Relaxed crystal structures

LiYTi2O6 (R3), relaxed in r2SCAN:
{"group": "R3", "cell": {"a": 5.136, "c": 15.394}, "sites": [["Li", "3a", 0, 0, 0.375], ["Y", "3a", 0, 0, 0.6009], ["Ti", "3a", 0, 0, 0.1027], ["Ti", "3a", 0, 0, 0.8021], ["O", "9b", 0.3261, 0.0249, 0.1873], ["O", "9b", 0.6769, 0.9639, 0.7112]]}

LiLuTi2O6 (R3), relaxed in r2SCAN:
{"group": "R3", "cell": {"a": 5.134, "c": 14.595}, "sites": [["Li", "3a", 0, 0, 0.364], ["Lu", "3a", 0, 0, 0.6309], ["Ti", "3a", 0, 0, 0.134], ["Ti", "3a", 0, 0, 0.8385], ["O", "9b", 0.3221, 0.0338, 0.2282], ["O", "9b", 0.6797, 0.9683, 0.7428]]}

LiAlTi2O6 (R3), relaxed in r2SCAN:
{"group": "R3", "cell": {"a": 4.962, "c": 13.419}, "sites": [["Li", "3a", 0, 0, 0.362], ["Al", "3a", 0, 0, 0.6507], ["Ti", "3a", 0, 0, 0.1439], ["Ti", "3a", 0, 0, 0.8591], ["O", "9b", 0.3175, 0.9875, 0.2459], ["O", "9b", 0.6911, 0.965, 0.7478]]}

LiLaTi2O6 (R3), relaxed in r2SCAN:
{"group": "R3", "cell": {"a": 5.147, "c": 16.686}, "sites": [["Li", "3a", 0, 0, 0.386], ["La", "3a", 0, 0, 0.5865], ["Ti", "3a", 0, 0, 0.0867], ["Ti", "3a", 0, 0, 0.7808], ["O", "9b", 0.3283, 0.0277, 0.1635], ["O", "9b", 0.6735, 0.9669, 0.6993]]}

LiLuTi2O6 (R3), relaxed in r2SCAN:
{"group": "R3", "cell": {"a": 5.242, "c": 13.612}, "sites": [["Li", "3a", 0, 0, 0.283], ["Lu", "3a", 0, 0, 0.7719], ["Ti", "3a", 0, 0, -0.0033], ["Ti", "3a", 0, 0, 0.4998], ["O", "9b", 0.0684, 0.3408, 0.0624], ["O", "9b", 0.6564, 0.9307, 0.5617]]}
